Relaxed structures: Pd2Ge on AlGaAs2(110)

The contact is strained to fit the semiconductor's face, in one or more orientations, and the learned potential PET-MAD chose the terminations. DFT then relaxed each cell, with the semiconductor's middle held.

A periodic cell with two interfaces (Al22As38Ga18Ge23Pd51), relaxed in r2SCAN:
152
Lattice="4.0147 5.6667 0 -8.0294 5.6667 0 -1.8781 -2.6881 42.2588" pbc="T T T"
Al -2.007 2.833 0
Al 2.007 2.833 0
As -4.015 4.245 0
As 0 4.245 0
Al -2.007 8.5 0
As -4.015 9.911 0
Ga 0 0 2.007
As -2.007 1.422 2.007
Ga -4.015 5.667 2.007
Ga 0 5.667 2.007
As -6.022 7.089 2.007
As -2.007 7.089 2.007
Al -2.007 2.833 4.015
Al 2.007 2.833 4.015
As -4.015 4.245 4.015
As 0 4.245 4.015
Al -2.007 8.5 4.015
As -4.015 9.911 4.015
Ga 0 0 6.022
As -2.007 1.422 6.022
Ga -4.015 5.667 6.022
Ga 0 5.667 6.022
As -6.022 7.089 6.022
As -2.007 7.089 6.022
As -4.032 4.216 7.991
As -0.007 4.213 8.012
Al -6.001 8.514 8.044
Al -2.023 8.492 8.009
As -3.999 9.928 8.046
Al -2.019 2.806 8.052
Ga -4.127 5.679 9.935
As -1.921 1.352 10.033
Ga 0.02 5.613 10
As -2.084 7.028 9.976
As -6.049 7.191 10.1
Ga -7.929 5.394 10.253
Al -2.077 3.08 11.87
As -4.216 4.277 11.9
Pd 0.048 1.649 11.998
Pd -0.222 7.32 11.978
Al -2.393 8.502 11.951
As -0.049 4.636 12.365
Al -5.489 8.226 12.357
Pd -8.031 4.528 12.55
Pd -3.587 7.911 14.119
Ge -0.84 0.637 14.195
Pd -1.077 3.121 14.2
Pd 1.643 4.15 14.166
Ge -3.525 2.443 14.303
Pd -3.84 5.037 14.253
Pd -6.378 6.902 14.264
Ge -6.204 4.424 14.389
Pd -1.057 6.024 14.36
Pd -2.666 0.745 15.929
Pd -5.392 2.661 15.93
Pd -8.192 4.569 15.889
Ge -2.905 6.327 16.176
Ge -5.561 8.173 16.229
Ge -0.179 4.41 16.253
Pd -0.062 1.751 16.528
Pd -2.7 3.605 16.529
Pd -5.499 5.458 16.619
Pd -0.725 6.429 17.895
Pd -3.443 8.317 17.858
Pd 1.935 4.545 17.95
Ge -2.171 1.602 18.22
Ge -4.812 3.463 18.216
Ge -7.574 5.374 18.196
Pd -3.388 5.52 18.511
Pd -0.727 3.62 18.58
Pd -6.104 7.415 18.557
Pd -5.726 5.077 20.147
Pd -3.068 0.367 20.182
Pd -0.37 1.277 20.198
Pd -5.758 2.251 20.181
Pd -3.072 3.2 20.198
Ge 1.21 3.506 20.194
Pd -8.37 4.103 20.2
Ge -1.5 5.397 20.167
Ge -4.179 7.276 20.153
Pd -0.703 3.641 21.764
Pd -3.444 5.534 21.77
Pd -6.057 7.404 21.819
Ge -2.168 1.582 22.148
Ge -4.867 3.469 22.181
Ge -7.531 5.38 22.183
Pd 1.935 4.586 22.463
Pd -0.76 6.408 22.47
Pd -3.41 8.351 22.524
Pd -2.721 3.564 23.711
Pd -0.116 1.738 23.771
Pd -5.447 5.474 23.795
Ge -2.847 6.303 24.03
Ge -0.177 4.418 24.122
Ge -5.631 8.266 24.123
Pd -2.769 0.834 24.503
Pd -5.318 2.587 24.527
Pd -8.144 4.638 24.511
Pd -3.65 4.93 25.924
Pd -3.811 7.881 25.926
Ge -6.105 4.421 26.009
Pd -1.139 3.119 26.097
Pd -6.535 6.969 26.081
Ge -0.941 0.64 26.21
Pd 1.559 4.216 26.165
Pd -0.883 5.973 26.3
Ge -3.55 2.44 26.352
Pd -7.905 4.508 27.659
Ge -2.927 6.394 27.721
Pd -5.612 2.732 27.88
Al -5.561 8.363 28.006
Ge -0.245 4.291 28.116
Pd -5.275 5.598 28.228
Pd -0.043 1.777 28.41
Pd -2.808 3.918 28.432
Pd -2.158 -0.167 28.715
As -2.127 2.039 29.948
Al -7.778 5.431 29.916
As -5.939 1.656 30.223
Al -3.742 5.605 30.215
As -5.947 7.17 30.191
Al -3.976 0.25 30.296
Ga -1.861 2.936 32.226
Ga -5.9 3.016 32.241
As -7.916 4.415 32.163
As 0.129 4.393 32.224
Ga -5.888 8.652 32.225
As -3.865 4.374 32.303
Al -3.89 0.139 34.229
As -1.875 1.538 34.237
As -5.892 1.568 34.233
Al -7.902 5.806 34.206
Al -3.881 5.829 34.247
As -5.896 7.222 34.224
Ga -5.893 2.979 36.237
Ga -1.878 2.979 36.237
As -7.9 4.401 36.237
As -3.885 4.401 36.237
As 0.129 4.401 36.237
Ga -5.893 8.645 36.237
Al -3.885 0.145 38.244
As -5.893 1.557 38.244
As -1.878 1.557 38.244
Al -7.9 5.812 38.244
Al -3.885 5.812 38.244
As -5.893 7.223 38.244
Ga -5.893 2.979 40.252
Ga -1.878 2.979 40.252
As -7.9 4.401 40.252
As -3.885 4.401 40.252
As 0.129 4.401 40.252
Ga -5.893 8.645 40.252

A periodic cell with two interfaces (Al21As36Ga19Ge21Pd48), relaxed in r2SCAN:
145
Lattice="4.0147 5.6667 0 -8.0294 5.6667 0 -1.9773 -1.9057 40.3777" pbc="T T T"
Al -2.007 2.833 0
Al 2.007 2.833 0
As -4.015 4.245 0
As 0 4.245 0
Al -2.007 8.5 0
As -4.015 9.911 0
As -2.007 1.422 2.007
Ga -8.029 5.667 2.007
Ga -4.015 5.667 2.007
Ga 0 5.667 2.007
As -6.022 7.089 2.007
As -2.007 7.089 2.007
Al -2.007 2.833 4.015
As -4.015 4.245 4.015
As 0 4.245 4.015
Al -6.022 8.5 4.015
Al -2.007 8.5 4.015
As -4.015 9.911 4.015
As -2.007 1.422 6.022
Ga -8.029 5.667 6.022
Ga -4.015 5.667 6.022
Ga 0 5.667 6.022
As -6.022 7.089 6.022
As -2.007 7.089 6.022
As 0.016 4.223 7.931
Al -2.011 2.857 8.014
As -4.028 4.25 8.002
Al -5.998 8.483 8.094
Al -2.027 8.502 8.069
As -4.01 9.93 8.061
Ga 0.04 5.753 9.802
As -1.939 1.421 9.982
Ga -4.092 5.739 9.962
As -2.024 7.095 10.138
Ga -7.993 5.579 10.186
As -6.052 7.154 10.183
As 0.109 4.088 11.591
As -4.106 4.09 11.779
Al -2.014 2.832 12.018
Al -4.435 10.136 12.437
Al -1.839 8.149 12.504
Pd -6.123 8.279 12.46
Ga 0.427 5.992 13.027
Pd -3.273 6.096 12.995
Pd -3.654 8.604 14.215
Pd -2.125 1.925 14.329
Ge -5.288 6.604 14.296
Pd -5.035 4.108 14.377
Pd -7.626 5.825 14.404
Ge 0.251 2.624 14.491
Pd 1.909 4.617 14.457
Ge -2.461 4.456 14.576
Pd -1.081 6.893 14.669
Pd -0.502 4.427 16.075
Pd -3.41 6.355 16.08
Pd -5.85 8.178 16.201
Ge 0.938 6.459 16.433
Ge -1.925 8.506 16.423
Ge -4.457 10.287 16.465
Pd -3.266 3.424 16.683
Pd -5.988 5.401 16.741
Pd -0.547 1.628 16.779
Pd -1.244 6.401 17.986
Pd 1.447 4.458 18.111
Pd -3.853 8.273 18.127
Ge -1.158 3.677 18.379
Ge -3.808 5.548 18.368
Ge -6.495 7.414 18.463
Pd -5.234 3.537 18.739
Pd -2.583 1.617 18.759
Pd -7.943 5.388 18.806
Ge -4.515 1.752 20.337
Pd -2.917 6.751 20.347
Ge -1.856 -0.135 20.393
Pd -0.273 2.071 20.397
Ge -7.128 3.618 20.402
Pd -2.939 3.942 20.353
Pd -0.287 4.915 20.351
Pd -5.606 5.836 20.425
Pd -5.597 8.694 20.403
Pd -2.621 1.639 22.009
Pd -5.195 3.503 22.018
Pd -7.967 5.365 21.987
Ge -1.187 3.68 22.325
Ge -6.511 7.416 22.312
Ge -3.771 5.528 22.367
Pd -1.254 6.377 22.643
Pd -3.817 8.209 22.645
Pd 1.411 4.524 22.688
Pd -0.565 1.646 23.98
Pd -5.955 5.391 24.004
Pd -3.257 3.427 24.134
Ge -5.822 2.699 24.305
Ge -8.476 4.626 24.318
Ge -3.146 0.849 24.357
Pd -5.83 8.228 24.546
Pd -0.67 4.512 24.621
Pd -3.238 6.277 24.693
Ge 0.273 2.741 26.072
Ge -5.241 6.437 26.232
Pd -5.032 3.973 26.317
Pd -3.681 8.626 26.316
Ge -2.515 4.49 26.406
Pd 1.613 4.855 26.364
Pd -7.665 5.875 26.372
Pd -0.928 6.642 26.398
Pd -2.108 1.945 26.457
Pd -3.466 6.254 27.912
Pd -6.122 7.981 27.983
Pd -0.607 3.946 28.1
Al -8.677 4.314 28.056
As -5.957 2.551 28.198
Al -3.394 0.698 28.284
Al -0.396 1.431 28.501
Pd -3.405 3.216 28.506
Ga 1.912 3.463 30.234
As -3.947 5.322 30.177
Ga -5.944 3.902 30.299
As -8.121 5.265 30.328
Ga -1.949 3.827 30.423
As 0.139 5.18 30.422
As -6.009 2.408 32.297
Al -3.938 6.568 32.315
Al 0.017 0.949 32.399
Al -4.012 0.989 32.379
As -1.97 2.349 32.368
As -5.966 7.949 32.372
Ga -5.992 3.761 34.356
Ga -1.977 3.761 34.356
Ga 2.037 3.761 34.356
As -7.999 5.183 34.356
As -3.985 5.183 34.356
As 0.03 5.183 34.356
Al -3.985 0.928 36.363
Al 0.03 0.928 36.363
As -5.992 2.339 36.363
As -1.977 2.339 36.363
Al -3.985 6.594 36.363
As -5.992 8.006 36.363
Ga -5.992 3.761 38.37
Ga -1.977 3.761 38.37
Ga 2.037 3.761 38.37
As -7.999 5.183 38.37
As -3.985 5.183 38.37
As 0.03 5.183 38.37

A periodic cell with two interfaces (Al27As52Ga25Ge27Pd61), relaxed in r2SCAN:
192
Lattice="4.0147 5.6667 0 -12.0441 5.6667 0 -1.5232 -2.8513 40.3727" pbc="T T T"
Al -6.022 2.833 0
Al -2.007 2.833 0
Al 2.007 2.833 0
As -8.029 4.245 0
As -4.015 4.245 0
As 0 4.245 0
Al -6.022 8.5 0
As -8.029 9.911 0
Ga 0 0 2.007
As -2.007 1.422 2.007
Ga -8.029 5.667 2.007
Ga -4.015 5.667 2.007
Ga 0 5.667 2.007
As -10.037 7.089 2.007
As -6.022 7.089 2.007
As -2.007 7.089 2.007
Al -6.022 2.833 4.015
Al -2.007 2.833 4.015
Al 2.007 2.833 4.015
As -8.029 4.245 4.015
As -4.015 4.245 4.015
As 0 4.245 4.015
Al -6.022 8.5 4.015
As -8.029 9.911 4.015
Ga 0 0 6.022
As -2.007 1.422 6.022
Ga -8.029 5.667 6.022
Ga -4.015 5.667 6.022
Ga 0 5.667 6.022
As -10.037 7.089 6.022
As -6.022 7.089 6.022
As -2.007 7.089 6.022
Al -5.981 2.811 8.049
Al -1.997 2.942 7.975
As -8.01 4.17 7.989
As 0.056 4.267 8.008
As -8.031 9.857 7.974
Al 2.009 2.777 8.076
As -4.025 4.295 8.054
Al -6.018 8.457 8.065
Ga -0.118 -0.077 9.927
As -2.047 1.65 10.019
Ga -7.962 5.563 9.98
Ga 0.05 5.753 9.982
Ga -3.997 5.681 10.114
As -9.994 6.971 10.079
As -6.01 7.068 10.091
As -1.975 7.083 10.081
As 0.812 4.014 11.597
Al -0.279 1.82 11.828
As -7.876 3.787 11.948
Pd -6.266 8.684 11.944
Pd 3.091 4.808 12.12
Al -5.664 2.502 12.312
As -4.054 4.46 12.27
Al -8.989 8.022 12.273
Pd -7.271 6.204 12.476
Pd -2.606 2.409 12.621
Pd -0.482 5.775 12.766
As -10.737 5.242 12.897
Ge -0.958 3.613 14.127
Pd -0.441 1.109 14.213
Pd 1.478 3.778 14.243
Ge -5.799 7.512 14.234
Pd -7.456 2.466 14.252
Pd -5.503 4.994 14.261
Pd -2.774 5.297 14.341
Pd -9.623 6.792 14.424
Pd -7.752 9.168 14.364
Ge -2.799 0.613 14.483
Ge -7.955 4.942 14.532
Pd -4.728 2.214 14.652
Pd -2.327 2.676 15.963
Pd -9.569 3.8 15.971
Pd -0.489 5.248 15.983
Pd -7.383 6.889 16.054
Ge -4.282 4.149 16.317
Ge -11.293 5.57 16.275
Ge -2.274 6.983 16.315
Ge -9.236 8.539 16.344
Pd -1.752 -0.238 16.631
Pd 0.352 2.427 16.614
Pd -4.7 6.671 16.596
Pd -6.844 4.048 16.662
Pd -4.192 1.771 17.938
Pd -9.326 6.111 17.927
Pd -2.306 4.755 17.986
Pd -7.216 8.866 18.104
Ge -1.661 2.153 18.305
Ge 0.241 4.891 18.337
Ge -8.741 3.583 18.36
Ge -6.764 6.267 18.355
Pd -6.939 1.93 18.638
Pd 0.057 0.417 18.687
Pd 2.053 3.282 18.683
Pd -5.015 4.588 18.683
Pd -2.225 0.163 20.222
Pd -2.955 3.058 20.249
Ge -3.333 5.587 20.189
Pd -5.252 7.285 20.18
Ge -5.336 2.72 20.348
Pd -0.218 3.036 20.336
Ge -12.286 4.081 20.259
Pd -9.939 4.571 20.346
Pd -0.949 5.899 20.307
Ge -10.407 7.047 20.332
Pd -8.007 7.174 20.316
Pd -7.223 4.351 20.407
Pd -0.011 0.345 21.907
Pd -7.05 1.748 21.897
Pd 2.102 3.392 21.881
Pd -4.916 4.799 21.905
Ge -1.757 2.03 22.176
Ge -8.799 3.466 22.257
Ge 0.345 5.046 22.279
Ge -6.838 6.251 22.325
Pd -4.328 1.949 22.569
Pd -2.188 4.639 22.59
Pd -7.25 8.766 22.604
Pd -9.385 6.26 22.663
Pd 0.266 2.692 23.868
Pd -6.803 3.887 23.911
Pd -4.911 6.948 23.937
Pd -1.662 -0.351 24.095
Ge -6.33 1.292 24.236
Ge -4.317 4.13 24.187
Ge -11.274 5.802 24.297
Ge -9.296 8.471 24.269
Pd -2.43 2.489 24.498
Pd -4.362 -0.121 24.611
Pd -9.529 4.116 24.578
Pd -7.644 6.629 24.765
Pd -2.763 4.985 25.864
Pd -4.745 2.436 26.05
Ge -0.856 3.549 26.068
Ge -5.987 7.867 26.108
Al -2.733 0.816 26.242
Pd -11.826 3.834 26.231
Ge -7.704 4.424 26.205
Pd -0.25 1.164 26.27
Pd -5.439 5.278 26.263
Pd -7.517 1.962 26.416
Pd 1.44 3.896 26.464
Pd -9.697 5.867 26.776
As -9.243 7.967 27.954
As -5.484 1.288 28.182
Al -11.637 5.314 28.219
Al -3.533 5.476 28.162
Al -7.656 5.907 28.324
Ga -3.589 -0.414 28.41
As -1.548 1.132 28.535
As -5.443 7.063 28.462
Ga -5.544 2.762 30.188
As -3.545 4.198 30.269
As -7.508 4.313 30.251
Ga -9.519 8.532 30.345
Ga -1.573 2.76 30.363
Ga -9.491 2.905 30.439
As -11.495 4.265 30.411
As 0.44 4.126 30.516
As -5.573 1.433 32.299
Al -7.514 5.637 32.327
Al -3.52 5.618 32.301
As -9.512 7.064 32.325
Al -3.583 0.012 32.384
As -1.552 1.37 32.377
Al -11.546 5.698 32.377
As -5.507 7.053 32.356
Ga -9.553 2.815 34.351
Ga -5.538 2.815 34.351
Ga -1.523 2.815 34.351
As -11.56 4.238 34.351
As -7.545 4.238 34.351
As -3.53 4.238 34.351
As 0.484 4.238 34.351
Ga -9.553 8.482 34.351
Al -3.53 -0.018 36.358
As -9.553 1.393 36.358
As -5.538 1.393 36.358
As -1.523 1.393 36.358
Al -11.56 5.649 36.358
Al -7.545 5.649 36.358
Al -3.531 5.649 36.358
As -9.553 7.06 36.358
As -3.53 -1.429 38.365
Ga -9.553 2.815 38.365
Ga -5.538 2.815 38.365
Ga -1.523 2.815 38.365
As -11.56 4.238 38.365
As -7.545 4.238 38.365
As -3.53 4.238 38.365
Ga -9.553 8.482 38.365
